Relaxed structures from a DFT study of N on O's site in amorphous In-Ga oxide (In:Ga = 3:1)

They can include metastable forms and reference structures, such as a clean host or a free molecule. Learned potentials proposed many of the starting structures, and made any amorphous part.

A periodic cell (Ga18In54NO107, charge -1), relaxed in HSE06:
180
Lattice="13.2629 0 0 0 13.2629 0 0 0 13.2629" pbc="T T T"
Ga 2.072 3.406 0.026
O 8.563 6.009 0.007
O 9.076 1.205 0.139
O 1.508 1.372 0.17
O 4.33 10.032 0.193
O 5.175 7.484 0.409
O 10.656 8.84 0.441
Ga 7.296 1.511 0.485
O 4.043 12.715 0.789
O 12.291 11.682 0.894
O 0.633 4.237 0.969
O 7.77 9.035 0.999
In 7.36 4.816 1.121
O 9.456 11.382 1.123
In 11.912 5.043 1.178
O 0.989 9.215 1.174
In 2.535 10.751 1.155
In 10.295 2.273 1.426
In 4.003 6.118 1.472
In 9.24 7.529 1.526
O 2.002 6.697 1.623
In 5.679 9.186 1.613
O 6.357 11.37 1.643
O 2.888 2.905 1.745
O 5.461 4.708 1.81
In 11.222 10.197 1.962
O 6.535 1.339 2.163
O 8.639 3.531 2.204
In 1.773 1.183 2.296
N 10.765 6.315 2.287
O 1.475 12.19 2.326
O 11.686 3.306 2.391
In 8.145 10.662 2.633
In 5.258 12.929 2.571
In 4.609 3.15 2.836
In 1.43 4.679 2.828
O 7.828 6.332 2.758
In 0.578 7.872 2.82
O 3.526 10.354 3.045
O 9.715 1.199 3.111
O 4.625 7.667 3.067
O 9.672 9.217 3.079
O 13.166 0.872 3.181
Ga 13.042 12.309 3.151
O 3.493 0.536 3.394
O 11.304 11.827 3.351
O 3.401 4.886 3.555
In 9.626 5.162 3.566
O 12.468 9.287 3.552
O 6.66 9.351 3.584
O 0.166 6.052 3.739
In 7.884 2.216 3.779
In 6.516 7.202 4.028
O 1.043 3.147 4.146
Ga 3.527 8.77 4.116
In 2.683 11.974 4.134
Ga 10.003 12.929 4.058
In 12.279 2.456 4.247
O 8.495 11.928 4.238
O 5.731 2.559 4.419
O 1.722 8.615 4.403
O 5.656 12.058 4.452
In 10.778 8.749 4.776
O 0.565 11.649 4.798
O 8.358 4.027 4.941
O 11.09 4.145 4.913
Ga 5.997 10.323 5.031
O 5.778 5.469 5.059
Ga 3.947 5.35 5.237
O 10.056 6.771 5.16
Ga 0.277 9.792 5.282
O 10.961 0.276 5.542
O 8.274 1.193 5.534
In 12.241 5.845 5.524
O 4.494 9.402 5.565
O 3.477 7.01 5.83
O 12.686 7.868 5.922
In 7.087 12.797 5.885
O 6.928 7.755 5.993
O 2.746 1.494 6.095
Ga 6.976 4.557 6.079
O 11.897 10.356 6.109
O 3.016 11.878 6.101
In 4.768 2.023 6.175
In 1.486 3.189 6.195
O 12.746 2.416 6.326
O 3.613 3.986 6.44
O 9.536 9.267 6.426
In 1.49 7.422 6.499
O 6.978 10.698 6.54
In 9.875 4.099 6.62
O 0.93 5.291 6.61
In 12.307 12.328 6.698
In 8.795 7.261 6.776
O 1.388 9.506 6.836
Ga 9.699 0.78 6.905
O 5.519 0.334 7.013
In 5.115 7.828 7.013
Ga 2.432 0.047 7.077
O 6.275 3.289 7.239
O 8.201 5.271 7.301
Ga 8.691 10.709 7.282
O 8.696 12.553 7.304
O 11.253 5.42 7.394
In 3.05 10.434 7.583
O 0.665 0.074 7.698
O 9.399 2.452 7.756
In 11.389 9.392 7.964
O 11.182 0.305 8.143
O 5.293 6.078 8.093
In 12.607 1.923 8.309
O 4.634 9.384 8.315
O 1.198 3.111 8.38
In 4.579 4.113 8.39
Ga 1.259 5.135 8.543
O 1.898 6.953 8.504
O 9.962 7.585 8.496
O 3.09 12.429 8.599
O 12.46 11.171 8.656
O 4.063 2.047 8.799
O 9.738 10.504 8.822
In 7.68 2.974 8.912
In 5.004 0.076 9.025
Ga 11.537 6.377 8.95
O 12.48 8.012 9.051
O 7.133 8.5 9.145
O 6.421 11.738 9.339
O 12.952 5.177 9.457
Ga 6.023 9.945 9.458
In 0.944 12.172 9.508
O 1.923 10.23 9.599
O 2.917 4.628 9.671
O 6.679 1.315 9.846
Ga 8.761 7.979 9.843
In 10.882 12.059 9.831
In 6.226 6.253 9.896
In 2.432 2.524 10.049
O 6.064 4.066 9.988
In 1.115 8.226 9.96
O 12.115 2.163 10.292
O 8.151 6.293 10.341
O 1.707 0.643 10.626
O 8.934 3.376 10.566
In 7.606 12.87 10.743
O 9.581 0.19 10.768
O 10.994 6.201 10.771
O 12.776 12.543 11.024
O 4.594 6.66 11.059
O 5.165 9.583 11.051
In 3.247 10.548 11.197
O 4.334 12.366 11.19
Ga 3.067 5.628 11.253
O 1.389 6.412 11.287
O 9.521 8.64 11.306
In 10.319 2.098 11.373
In 5.748 2.505 11.442
In 12.86 4.913 11.494
O 1.058 3.339 11.641
In 9.361 5.14 11.603
O 13.173 8.983 11.67
In 0.051 1.294 11.843
O 3.744 2.24 11.801
O 2.706 8.572 11.831
O 10.718 11.135 11.831
In 11.375 7.936 11.961
O 7.449 11.21 11.962
Ga 4.528 8.215 12.131
In 3.038 0.293 12.392
O 6.437 0.524 12.439
In 13.011 10.934 12.391
O 11.042 4.016 12.548
O 1.85 11.488 12.51
In 8.971 10.039 12.73
O 3.229 4.896 12.938
In 5.644 11.747 12.895
O 11.551 1.237 12.987
O 6.911 3.181 13.027
O 12.616 6.501 12.987
In 1.206 7.619 13.065
In 10.526 12.705 13.213
